Relaxed structures from a DFT study of the reaction SiMe3(NMe2) → SiMe3* + NMe2* (dissociative adsorption) on bare β-Si3N4(0001)

They can include metastable forms and reference structures, such as a clean host or a free molecule. Learned potentials proposed many of the starting structures, and made any amorphous part.

A slab (C5H33N61Si46), relaxed in r2SCAN+rVV10 with the first 60 atoms held:
145
Lattice="13.1581 0 0 -6.5791 11.3953 0 0 0 25" pbc="T T F"
H 10.907 0.976 6
H 6.859 1.361 6
H 1.971 1.461 6
H 4.328 4.775 6
H 0.28 5.159 6
H 8.55 5.26 6
H -2.251 8.573 6
H 6.859 8.958 6
H 1.971 9.058 6
H 4.546 1.866 6.36
H -0.657 2.727 6.36
H 9.269 3.005 6.359
H -2.033 5.664 6.36
H 5.922 6.525 6.36
H 2.689 6.803 6.359
H 4.546 9.463 6.36
H -0.657 10.323 6.36
H -3.89 10.602 6.359
N 8.772 0 7.197
Si 10.487 0.212 7.197
Si 7.731 1.379 7.197
Si 1.52 2.207 7.197
N -0.203 2.392 7.197
N 4.609 2.426 7.197
N 8.752 2.779 7.197
N 2.193 3.798 7.197
Si 3.908 4.011 7.197
Si 1.152 5.177 7.197
Si 8.099 6.006 7.197
N -1.97 6.225 7.197
N 6.376 6.191 7.197
N 2.173 6.577 7.197
N -4.386 7.597 7.197
Si -2.672 7.809 7.197
Si 7.731 8.975 7.197
Si 1.52 9.804 7.197
N -0.203 9.989 7.197
N 4.609 10.023 7.197
N -4.406 10.375 7.197
N 4.386 0 8.649
N 10.985 1.02 8.649
N 1.97 1.372 8.649
N 6.783 1.406 8.649
Si 5.059 1.591 8.649
Si -1.152 2.42 8.649
Si 9.251 3.586 8.649
N -2.193 3.799 8.649
N 4.406 4.818 8.649
N 0.203 5.205 8.649
N 8.549 5.171 8.649
Si -1.52 5.389 8.649
Si 5.427 6.218 8.649
Si 2.672 7.384 8.649
N 4.386 7.597 8.649
N -2.173 8.617 8.649
N 1.97 8.969 8.649
N 6.782 9.003 8.649
Si 5.059 9.188 8.649
Si -1.152 10.017 8.649
Si -3.908 11.183 8.649
N 8.775 0 10.123
Si 10.506 0.183 10.071
Si 7.749 1.405 10.065
Si 1.487 2.206 10.071
N -0.236 2.353 10.118
N 4.655 2.418 10.115
N 8.742 2.818 10.112
N 2.192 3.794 10.112
Si 3.922 3.986 10.068
Si 1.17 5.199 10.067
Si 8.069 5.984 10.132
N -1.923 6.213 10.113
N 6.347 6.151 10.11
N 2.155 6.617 10.11
N 8.776 7.583 10.121
Si -2.662 7.779 10.063
Si 7.75 8.987 10.068
Si 1.487 9.805 10.07
N -0.234 9.96 10.113
N 4.651 10.014 10.112
N -4.422 10.415 10.111
N 6.808 1.305 11.53
N 2.024 1.444 11.547
N 4.308 4.841 11.531
N 0.245 5.114 11.542
N -2.262 8.638 11.523
N 6.811 8.921 11.53
N 2.012 9.027 11.539
N 4.378 0.003 11.601
N 10.907 1.017 11.553
Si 5.078 1.578 11.634
Si -1.173 2.401 11.643
Si 9.248 3.612 11.631
N -2.189 3.798 11.612
N 8.58 5.215 11.628
Si -1.488 5.381 11.63
Si 5.42 6.217 11.629
Si 2.675 7.406 11.627
N 4.379 7.599 11.574
Si 5.087 9.167 11.628
Si -1.182 10.005 11.63
Si -3.918 11.202 11.638
Si 7.959 1.401 12.759
Si 1.334 2.364 12.789
Si 3.884 3.784 12.777
Si 1.388 5.266 12.782
Si -2.732 7.576 12.752
Si -5.196 9.038 12.764
Si 1.319 9.918 12.794
Si 3.874 11.342 12.786
N 4.672 2.414 13.042
N 8.782 2.745 13.006
N 6.314 6.149 13.014
N -1.878 6.244 13.019
N 2.181 6.632 13.043
N -0.26 9.97 13.043
N 4.652 9.97 13.047
N -4.424 10.419 13.036
N -0.245 2.379 13.051
Si 7.93 6.006 13.06
N -4.384 7.594 13.213
N 2.204 3.801 13.258
N 2.194 11.35 13.262
H 7.02 3.735 14.513
H -2.773 5.196 14.647
H 9.478 3.687 14.781
N 8.268 5.423 14.845
H 6.205 7.701 14.764
C 9.559 4.704 15.154
C 7.136 4.518 15.257
H 6.212 5.09 15.312
H 7.23 9.074 15.281
H -2.46 7.172 15.583
C 6.839 8.09 15.568
H -3.286 8.736 15.611
Si 8.231 6.926 16.005
C -3.249 7.746 16.071
H 7.378 4.076 16.222
H 9.712 4.699 16.235
H 6.195 8.261 16.435
H -2.948 7.876 17.114
C 7.864 6.215 17.697
H 6.851 5.821 17.782
H 8.564 5.448 18.029
H 7.946 7.05 18.399

A slab (C5H33N61Si46), relaxed in r2SCAN+rVV10 with the first 60 atoms held:
145
Lattice="13.1581 0 0 -6.5791 11.3953 0 0 0 25" pbc="T T F"
H 10.907 0.976 6
H 6.859 1.361 6
H 1.971 1.461 6
H 4.328 4.775 6
H 0.28 5.159 6
H 8.55 5.26 6
H -2.251 8.573 6
H 6.859 8.958 6
H 1.971 9.058 6
H 4.546 1.866 6.36
H -0.657 2.727 6.36
H 9.269 3.005 6.359
H -2.033 5.664 6.36
H 5.922 6.525 6.36
H 2.689 6.803 6.359
H 4.546 9.463 6.36
H -0.657 10.323 6.36
H -3.89 10.602 6.359
N 8.772 0 7.197
Si 10.487 0.212 7.197
Si 7.731 1.379 7.197
Si 1.52 2.207 7.197
N -0.203 2.392 7.197
N 4.609 2.426 7.197
N 8.752 2.779 7.197
N 2.193 3.798 7.197
Si 3.908 4.011 7.197
Si 1.152 5.177 7.197
Si 8.099 6.006 7.197
N -1.97 6.225 7.197
N 6.376 6.191 7.197
N 2.173 6.577 7.197
N -4.386 7.597 7.197
Si -2.672 7.809 7.197
Si 7.731 8.975 7.197
Si 1.52 9.804 7.197
N -0.203 9.989 7.197
N 4.609 10.023 7.197
N -4.406 10.375 7.197
N 4.386 0 8.649
N 10.985 1.02 8.649
N 1.97 1.372 8.649
N 6.783 1.406 8.649
Si 5.059 1.591 8.649
Si -1.152 2.42 8.649
Si 9.251 3.586 8.649
N -2.193 3.799 8.649
N 4.406 4.818 8.649
N 0.203 5.205 8.649
N 8.549 5.171 8.649
Si -1.52 5.389 8.649
Si 5.427 6.218 8.649
Si 2.672 7.384 8.649
N 4.386 7.597 8.649
N -2.173 8.617 8.649
N 1.97 8.969 8.649
N 6.782 9.003 8.649
Si 5.059 9.188 8.649
Si -1.152 10.017 8.649
Si -3.908 11.183 8.649
N 8.783 0.006 10.114
Si 10.51 0.188 10.102
Si 7.754 1.404 10.052
Si 1.499 2.206 10.065
N -0.225 2.359 10.108
N 4.641 2.426 10.101
N 8.761 2.809 10.111
N 2.196 3.8 10.109
Si 3.921 3.987 10.066
Si 1.172 5.196 10.06
Si 8.068 6.008 10.069
N -1.931 6.217 10.109
N 6.34 6.155 10.117
N 2.167 6.611 10.11
N 8.75 7.597 10.115
Si -2.679 7.787 10.063
Si 7.723 9.017 10.134
Si 1.494 9.809 10.072
N -0.223 9.965 10.106
N -4.426 10.418 10.107
N 4.639 10.003 10.151
N 2.052 1.446 11.521
N 6.787 1.369 11.494
N 4.317 4.829 11.544
N 0.252 5.112 11.529
N 8.603 5.218 11.531
N -2.255 8.629 11.511
N 2.015 9.022 11.542
N 4.39 0.005 11.553
N 10.968 1.005 11.593
Si 5.06 1.575 11.608
Si -1.144 2.423 11.625
Si 9.268 3.611 11.624
N -2.176 3.802 11.598
Si -1.481 5.39 11.63
Si 5.425 6.187 11.646
Si 2.66 7.399 11.619
N 6.804 8.977 11.621
Si 5.092 9.143 11.641
Si -1.189 10.003 11.618
Si -3.902 11.18 11.635
N 4.381 7.582 11.65
Si 7.905 1.471 12.729
Si 1.38 2.341 12.774
Si 3.894 3.763 12.786
Si 1.382 5.242 12.776
Si 7.947 6.187 12.766
Si -2.687 7.563 12.753
Si 1.281 9.915 12.79
Si 10.414 0.202 12.978
N -0.202 2.422 13.024
N 4.664 2.384 13.038
N 8.815 2.765 13.024
N 6.362 6.119 13.035
N -1.845 6.222 13.036
N 2.172 6.615 13.04
N -0.299 9.925 13.034
N -4.409 10.469 13.026
N 8.681 0.002 13.113
Si 7.833 9.115 13.087
N 4.539 10.011 13.102
N -4.325 7.577 13.179
N 2.219 3.794 13.264
H 1.907 8.497 14.025
H 12.794 0.342 14.642
H 6.227 8.122 14.693
C 6.985 8.902 14.704
N 10.669 0.352 14.823
Si 3.998 9.833 14.751
C 2.25 9.129 14.884
H 6.604 9.85 15.054
H -1.06 1.852 15.202
H 1.478 9.81 15.246
C 12.028 0.771 15.284
H 9.701 2.127 15.433
H 7.765 8.594 15.406
H 8.678 0.684 15.488
H 2.274 8.301 15.601
C 9.677 1.065 15.67
H 12.167 0.454 16.318
H 4.687 8.169 16.416
C 4.631 9.259 16.408
H 9.943 0.906 16.717
H 5.574 9.649 16.77
H 3.828 9.542 17.101

A slab (C5H33N61Si46), relaxed in r2SCAN+rVV10 with the first 60 atoms held:
145
Lattice="13.1581 0 0 -6.5791 11.3953 0 0 0 25" pbc="T T F"
H 10.907 0.976 6
H 6.859 1.361 6
H 1.971 1.461 6
H 4.328 4.775 6
H 0.28 5.159 6
H 8.55 5.26 6
H -2.251 8.573 6
H 6.859 8.958 6
H 1.971 9.058 6
H 4.546 1.866 6.36
H -0.657 2.727 6.36
H 9.269 3.005 6.359
H -2.033 5.664 6.36
H 5.922 6.525 6.36
H 2.689 6.803 6.359
H 4.546 9.463 6.36
H -0.657 10.323 6.36
H -3.89 10.602 6.359
N 8.772 0 7.197
Si 10.487 0.212 7.197
Si 7.731 1.379 7.197
Si 1.52 2.207 7.197
N -0.203 2.392 7.197
N 4.609 2.426 7.197
N 8.752 2.779 7.197
N 2.193 3.798 7.197
Si 3.908 4.011 7.197
Si 1.152 5.177 7.197
Si 8.099 6.006 7.197
N -1.97 6.225 7.197
N 6.376 6.191 7.197
N 2.173 6.577 7.197
N -4.386 7.597 7.197
Si -2.672 7.809 7.197
Si 7.731 8.975 7.197
Si 1.52 9.804 7.197
N -0.203 9.989 7.197
N 4.609 10.023 7.197
N -4.406 10.375 7.197
N 4.386 0 8.649
N 10.985 1.02 8.649
N 1.97 1.372 8.649
N 6.783 1.406 8.649
Si 5.059 1.591 8.649
Si -1.152 2.42 8.649
Si 9.251 3.586 8.649
N -2.193 3.799 8.649
N 4.406 4.818 8.649
N 0.203 5.205 8.649
N 8.549 5.171 8.649
Si -1.52 5.389 8.649
Si 5.427 6.218 8.649
Si 2.672 7.384 8.649
N 4.386 7.597 8.649
N -2.173 8.617 8.649
N 1.97 8.969 8.649
N 6.782 9.003 8.649
Si 5.059 9.188 8.649
Si -1.152 10.017 8.649
Si -3.908 11.183 8.649
Si 10.497 0.182 10.065
Si 7.751 1.39 10.066
Si 1.486 2.209 10.07
N -0.234 2.361 10.114
N 4.649 2.416 10.111
N 8.739 2.816 10.11
N 2.194 3.8 10.122
Si 3.925 3.98 10.07
Si 1.17 5.206 10.065
Si 8.068 6.006 10.069
N -1.924 6.217 10.115
N 6.346 6.15 10.114
N 2.161 6.621 10.114
N 8.77 7.595 10.114
Si -2.657 7.785 10.068
Si 7.747 9.001 10.068
Si 1.489 9.781 10.138
N -0.232 9.949 10.11
N 4.654 10.011 10.111
N -4.426 10.417 10.111
N 2.197 11.381 10.124
N 10.902 1.032 11.531
N 6.81 1.326 11.525
N 2.013 1.433 11.539
N 4.331 4.811 11.549
N 0.234 5.112 11.535
N 8.609 5.245 11.542
N -2.273 8.64 11.531
N 6.817 8.922 11.545
N 4.378 0.002 11.573
Si 5.087 1.569 11.628
Si -1.18 2.405 11.634
Si 9.243 3.608 11.634
N 10.961 3.801 11.6
Si -1.498 5.377 11.635
Si 5.408 6.193 11.634
Si 2.67 7.413 11.636
N 4.392 7.589 11.602
N 1.996 9.015 11.643
Si 5.08 9.175 11.626
Si -1.161 10.015 11.629
Si -3.905 11.207 11.627
Si 7.964 1.45 12.756
Si 1.322 2.328 12.793
Si 3.879 3.745 12.787
Si 1.393 5.209 12.758
Si 7.916 6.159 12.785
Si -2.7 7.583 12.776
Si -5.193 9.066 12.781
Si 3.835 11.367 12.758
N -0.257 2.372 13.045
N 4.656 2.373 13.048
N 8.734 2.829 13.031
N -1.913 6.212 13.042
N 6.337 6.17 13.04
N 2.23 6.545 13.015
N -0.266 9.95 13.012
N 4.641 10.004 13.022
N -4.401 10.432 13.043
Si 1.352 9.817 13.08
N 8.765 0.011 13.226
N 2.198 3.757 13.262
N -4.38 7.599 13.257
H 4.434 7.702 14.204
H -0.079 8.031 14.56
H 1.401 7.168 15.012
N 1.593 9.283 14.953
C 0.787 8.036 15.219
H -0.137 10.492 15.235
C 4.228 7.675 15.268
H 3.771 6.713 15.507
H 5.064 10.668 15.495
H 10.137 0.175 15.602
H 1.395 11.329 15.582
C 0.852 10.393 15.677
H 5.189 7.722 15.794
Si 3.216 9.083 15.895
C 4.108 10.723 16.014
H 0.457 8.042 16.256
H 0.77 10.124 16.728
H 4.294 10.952 17.066
C 2.727 8.62 17.647
H 2.182 7.679 17.718
H 3.674 8.474 18.176
H 2.179 9.386 18.195

A slab (C5H33N61Si46), relaxed in r2SCAN+rVV10 with the first 60 atoms held:
145
Lattice="13.1581 0 0 -6.5791 11.3953 0 0 0 25" pbc="T T F"
H 10.907 0.976 6
H 6.859 1.361 6
H 1.971 1.461 6
H 4.328 4.775 6
H 0.28 5.159 6
H 8.55 5.26 6
H -2.251 8.573 6
H 6.859 8.958 6
H 1.971 9.058 6
H 4.546 1.866 6.36
H -0.657 2.727 6.36
H 9.269 3.005 6.359
H -2.033 5.664 6.36
H 5.922 6.525 6.36
H 2.689 6.803 6.359
H 4.546 9.463 6.36
H -0.657 10.323 6.36
H -3.89 10.602 6.359
N 8.772 0 7.197
Si 10.487 0.212 7.197
Si 7.731 1.379 7.197
Si 1.52 2.207 7.197
N -0.203 2.392 7.197
N 4.609 2.426 7.197
N 8.752 2.779 7.197
N 2.193 3.798 7.197
Si 3.908 4.011 7.197
Si 1.152 5.177 7.197
Si 8.099 6.006 7.197
N -1.97 6.225 7.197
N 6.376 6.191 7.197
N 2.173 6.577 7.197
N -4.386 7.597 7.197
Si -2.672 7.809 7.197
Si 7.731 8.975 7.197
Si 1.52 9.804 7.197
N -0.203 9.989 7.197
N 4.609 10.023 7.197
N -4.406 10.375 7.197
N 4.386 0 8.649
N 10.985 1.02 8.649
N 1.97 1.372 8.649
N 6.783 1.406 8.649
Si 5.059 1.591 8.649
Si -1.152 2.42 8.649
Si 9.251 3.586 8.649
N -2.193 3.799 8.649
N 4.406 4.818 8.649
N 0.203 5.205 8.649
N 8.549 5.171 8.649
Si -1.52 5.389 8.649
Si 5.427 6.218 8.649
Si 2.672 7.384 8.649
N 4.386 7.597 8.649
N -2.173 8.617 8.649
N 1.97 8.969 8.649
N 6.782 9.003 8.649
Si 5.059 9.188 8.649
Si -1.152 10.017 8.649
Si -3.908 11.183 8.649
N 8.788 0.015 10.123
Si 10.522 0.2 10.132
Si 7.751 1.402 10.065
Si 1.49 2.204 10.07
N -0.23 2.353 10.102
N 4.657 2.418 10.113
N 8.742 2.816 10.106
N 2.199 3.8 10.125
Si 3.928 3.981 10.072
Si 1.168 5.201 10.064
Si 8.075 6.019 10.06
N -1.938 6.216 10.107
N 6.35 6.17 10.107
N 2.163 6.617 10.105
N 8.76 7.61 10.129
Si -2.664 7.788 10.071
Si 7.729 9.02 10.109
Si 1.503 9.822 10.064
N -0.221 9.96 10.104
N 4.642 10.006 10.134
N -4.422 10.422 10.117
N 6.816 1.323 11.529
N 2.052 1.439 11.532
N 4.354 4.829 11.544
N 0.23 5.128 11.515
N 8.613 5.236 11.517
N -2.239 8.627 11.535
N 2.048 9.058 11.53
N 10.999 0.954 11.633
Si 5.089 1.568 11.628
Si -1.165 2.405 11.627
Si 9.247 3.608 11.617
N 10.957 3.786 11.573
Si -1.5 5.365 11.622
Si 5.425 6.208 11.617
Si 2.638 7.416 11.619
N 4.373 7.58 11.627
N 6.793 8.967 11.597
Si 5.053 9.159 11.619
Si -1.157 10.001 11.629
Si -3.895 11.191 11.643
N -2.18 11.389 11.586
Si 7.957 1.462 12.771
Si 1.404 2.399 12.759
Si 3.916 3.776 12.792
Si 1.36 5.253 12.767
Si 7.975 6.17 12.762
Si -2.682 7.566 12.774
Si 1.352 10.01 12.754
N 4.666 2.387 13.042
N -0.165 2.57 12.964
N 8.721 2.848 13.015
N -1.919 6.181 13.031
N 6.386 6.213 13.01
N 2.096 6.648 13.002
Si 7.879 9.08 12.952
N -0.226 9.965 13.026
N -4.424 10.446 13.037
N 4.531 9.93 13.113
Si 10.561 0.188 13.151
N -4.341 7.597 13.238
N 8.774 0.026 13.255
N 2.249 3.834 13.261
H 6.482 8.024 13.949
H -0.032 0.346 14.309
H 4.378 6.594 14.277
H 6.863 9.904 14.436
N 11.115 0.928 14.578
C 6.556 8.877 14.678
Si 4.65 9.073 14.675
C 4.082 7.335 15.007
C 12.478 0.797 15.059
H 10.632 2.884 15.221
H 3.01 7.269 15.173
H 9.291 1.738 15.27
H -0.262 1.782 15.275
C 10.362 1.842 15.422
H 7.106 8.517 15.544
H 2.81 10.225 15.815
H 12.522 0.203 15.983
H 4.594 7.107 15.952
C 3.824 9.937 16.113
H 10.579 1.619 16.474
H 4.297 10.817 16.529
H 3.72 9.189 16.902

A slab (C5H33N61Si46), relaxed in r2SCAN+rVV10 with the first 60 atoms held:
145
Lattice="13.1581 0 0 -6.5791 11.3953 0 0 0 25" pbc="T T F"
H 10.907 0.976 6
H 6.859 1.361 6
H 1.971 1.461 6
H 4.328 4.775 6
H 0.28 5.159 6
H 8.55 5.26 6
H -2.251 8.573 6
H 6.859 8.958 6
H 1.971 9.058 6
H 4.546 1.866 6.36
H -0.657 2.727 6.36
H 9.269 3.005 6.359
H -2.033 5.664 6.36
H 5.922 6.525 6.36
H 2.689 6.803 6.359
H 4.546 9.463 6.36
H -0.657 10.323 6.36
H -3.89 10.602 6.359
N 8.772 0 7.197
Si 10.487 0.212 7.197
Si 7.731 1.379 7.197
Si 1.52 2.207 7.197
N -0.203 2.392 7.197
N 4.609 2.426 7.197
N 8.752 2.779 7.197
N 2.193 3.798 7.197
Si 3.908 4.011 7.197
Si 1.152 5.177 7.197
Si 8.099 6.006 7.197
N -1.97 6.225 7.197
N 6.376 6.191 7.197
N 2.173 6.577 7.197
N -4.386 7.597 7.197
Si -2.672 7.809 7.197
Si 7.731 8.975 7.197
Si 1.52 9.804 7.197
N -0.203 9.989 7.197
N 4.609 10.023 7.197
N -4.406 10.375 7.197
N 4.386 0 8.649
N 10.985 1.02 8.649
N 1.97 1.372 8.649
N 6.783 1.406 8.649
Si 5.059 1.591 8.649
Si -1.152 2.42 8.649
Si 9.251 3.586 8.649
N -2.193 3.799 8.649
N 4.406 4.818 8.649
N 0.203 5.205 8.649
N 8.549 5.171 8.649
Si -1.52 5.389 8.649
Si 5.427 6.218 8.649
Si 2.672 7.384 8.649
N 4.386 7.597 8.649
N -2.173 8.617 8.649
N 1.97 8.969 8.649
N 6.782 9.003 8.649
Si 5.059 9.188 8.649
Si -1.152 10.017 8.649
Si -3.908 11.183 8.649
N 8.775 0 10.123
Si 10.506 0.183 10.071
Si 7.749 1.405 10.065
Si 1.487 2.206 10.071
N -0.236 2.353 10.118
N 4.654 2.418 10.115
N 8.742 2.818 10.112
N 2.192 3.794 10.112
Si 3.922 3.986 10.068
Si 1.17 5.199 10.067
Si 8.069 5.984 10.132
N -1.923 6.213 10.113
N 6.348 6.151 10.11
N 2.155 6.617 10.11
N 8.776 7.583 10.121
Si -2.662 7.779 10.063
Si 7.75 8.987 10.068
Si 1.487 9.805 10.07
N -0.234 9.96 10.113
N 4.651 10.014 10.112
N -4.422 10.415 10.111
N 6.808 1.305 11.53
N 2.024 1.444 11.547
N 4.308 4.841 11.531
N 0.245 5.114 11.542
N -2.262 8.638 11.523
N 6.811 8.922 11.53
N 2.012 9.027 11.539
N 4.378 0.003 11.601
N 10.907 1.017 11.553
Si 5.078 1.578 11.634
Si -1.173 2.401 11.643
Si 9.248 3.612 11.631
N -2.189 3.798 11.612
N 8.58 5.215 11.628
Si -1.488 5.381 11.63
Si 5.42 6.217 11.63
Si 2.675 7.406 11.627
N 4.379 7.599 11.574
Si 5.087 9.167 11.628
Si -1.182 10.005 11.63
Si -3.918 11.202 11.638
Si 7.959 1.401 12.759
Si 1.334 2.364 12.789
Si 3.884 3.784 12.777
Si 1.388 5.267 12.782
Si -2.732 7.576 12.752
Si -5.196 9.038 12.764
Si 1.319 9.918 12.794
Si 3.874 11.342 12.786
N 4.672 2.414 13.042
N 8.782 2.745 13.006
N 6.314 6.149 13.014
N -1.878 6.244 13.019
N 2.181 6.632 13.043
N -0.26 9.97 13.043
N 4.652 9.97 13.047
N -4.424 10.419 13.036
N -0.245 2.38 13.051
Si 7.93 6.006 13.059
N -4.384 7.594 13.213
N 2.204 3.801 13.258
N 2.194 11.35 13.262
H 7.02 3.736 14.515
H -2.773 5.195 14.646
H 9.477 3.686 14.782
N 8.269 5.424 14.845
H 6.205 7.7 14.767
C 9.559 4.703 15.154
C 7.136 4.52 15.259
H 6.213 5.092 15.312
H 7.23 9.074 15.279
H -2.459 7.172 15.579
C 6.84 8.091 15.569
H -3.284 8.737 15.606
Si 8.233 6.927 16.005
C -3.247 7.747 16.068
H 7.378 4.079 16.224
H 9.713 4.7 16.235
H 6.198 8.263 16.437
H -2.944 7.878 17.11
C 7.868 6.218 17.697
H 6.856 5.823 17.785
H 8.569 5.451 18.029
H 7.952 7.054 18.398

A slab (C5H33N61Si46), relaxed in r2SCAN+rVV10 with the first 60 atoms held:
145
Lattice="13.1581 0 0 -6.5791 11.3953 0 0 0 25" pbc="T T F"
H 10.907 0.976 6
H 6.859 1.361 6
H 1.971 1.461 6
H 4.328 4.775 6
H 0.28 5.159 6
H 8.55 5.26 6
H -2.251 8.573 6
H 6.859 8.958 6
H 1.971 9.058 6
H 4.546 1.866 6.36
H -0.657 2.727 6.36
H 9.269 3.005 6.359
H -2.033 5.664 6.36
H 5.922 6.525 6.36
H 2.689 6.803 6.359
H 4.546 9.463 6.36
H -0.657 10.323 6.36
H -3.89 10.602 6.359
N 8.772 0 7.197
Si 10.487 0.212 7.197
Si 7.731 1.379 7.197
Si 1.52 2.207 7.197
N -0.203 2.392 7.197
N 4.609 2.426 7.197
N 8.752 2.779 7.197
N 2.193 3.798 7.197
Si 3.908 4.011 7.197
Si 1.152 5.177 7.197
Si 8.099 6.006 7.197
N -1.97 6.225 7.197
N 6.376 6.191 7.197
N 2.173 6.577 7.197
N -4.386 7.597 7.197
Si -2.672 7.809 7.197
Si 7.731 8.975 7.197
Si 1.52 9.804 7.197
N -0.203 9.989 7.197
N 4.609 10.023 7.197
N -4.406 10.375 7.197
N 4.386 0 8.649
N 10.985 1.02 8.649
N 1.97 1.372 8.649
N 6.783 1.406 8.649
Si 5.059 1.591 8.649
Si -1.152 2.42 8.649
Si 9.251 3.586 8.649
N -2.193 3.799 8.649
N 4.406 4.818 8.649
N 0.203 5.205 8.649
N 8.549 5.171 8.649
Si -1.52 5.389 8.649
Si 5.427 6.218 8.649
Si 2.672 7.384 8.649
N 4.386 7.597 8.649
N -2.173 8.617 8.649
N 1.97 8.969 8.649
N 6.782 9.003 8.649
Si 5.059 9.188 8.649
Si -1.152 10.017 8.649
Si -3.908 11.183 8.649
Si 10.497 0.182 10.065
Si 7.751 1.39 10.066
Si 1.486 2.209 10.07
N -0.234 2.362 10.114
N 4.649 2.416 10.111
N 8.739 2.816 10.11
N 2.194 3.8 10.121
Si 3.925 3.98 10.07
Si 1.17 5.206 10.065
Si 8.068 6.006 10.069
N -1.924 6.217 10.115
N 6.346 6.151 10.114
N 2.161 6.62 10.114
N 8.77 7.596 10.114
Si -2.657 7.785 10.069
Si 7.747 9.001 10.069
Si 1.489 9.781 10.138
N -0.232 9.949 10.11
N 4.654 10.011 10.111
N -4.426 10.417 10.111
N 2.197 11.38 10.124
N 10.902 1.032 11.531
N 6.81 1.326 11.525
N 2.014 1.432 11.539
N 4.331 4.811 11.549
N 0.234 5.112 11.535
N 8.609 5.244 11.542
N -2.273 8.64 11.531
N 6.817 8.922 11.545
N 4.378 0.002 11.572
Si 5.087 1.569 11.627
Si -1.18 2.405 11.634
Si 9.243 3.608 11.634
N 10.961 3.801 11.6
Si -1.498 5.377 11.635
Si 5.408 6.193 11.634
Si 2.67 7.412 11.636
N 4.392 7.589 11.602
N 1.995 9.015 11.643
Si 5.08 9.175 11.626
Si -1.16 10.015 11.63
Si -3.905 11.207 11.627
Si 7.963 1.449 12.756
Si 1.322 2.327 12.793
Si 3.878 3.745 12.787
Si 1.392 5.209 12.758
Si 7.917 6.16 12.784
Si -2.7 7.583 12.776
Si -5.193 9.066 12.781
Si 3.836 11.367 12.758
N -0.257 2.373 13.045
N 4.656 2.373 13.047
N 8.734 2.828 13.031
N -1.913 6.212 13.041
N 6.337 6.17 13.04
N 2.229 6.544 13.015
N -0.266 9.951 13.013
N 4.642 10.005 13.023
N -4.4 10.431 13.043
Si 1.351 9.816 13.08
N 8.765 0.01 13.224
N 2.198 3.757 13.263
N -4.379 7.6 13.257
H 4.454 7.712 14.197
H -0.089 8.039 14.568
H 1.39 7.166 15.005
N 1.593 9.28 14.953
C 0.783 8.037 15.22
H -0.137 10.485 15.248
C 4.231 7.671 15.257
H 10.157 0.155 15.544
H 3.766 6.708 15.473
H 5.087 10.649 15.565
H 1.396 11.328 15.572
C 0.858 10.392 15.679
H 5.183 7.705 15.799
Si 3.217 9.073 15.891
C 4.099 10.718 16.02
H 0.461 8.041 16.26
H 0.791 10.129 16.732
H 4.216 10.983 17.073
C 2.733 8.594 17.64
H 2.208 7.641 17.704
H 3.683 8.466 18.17
H 2.167 9.346 18.192
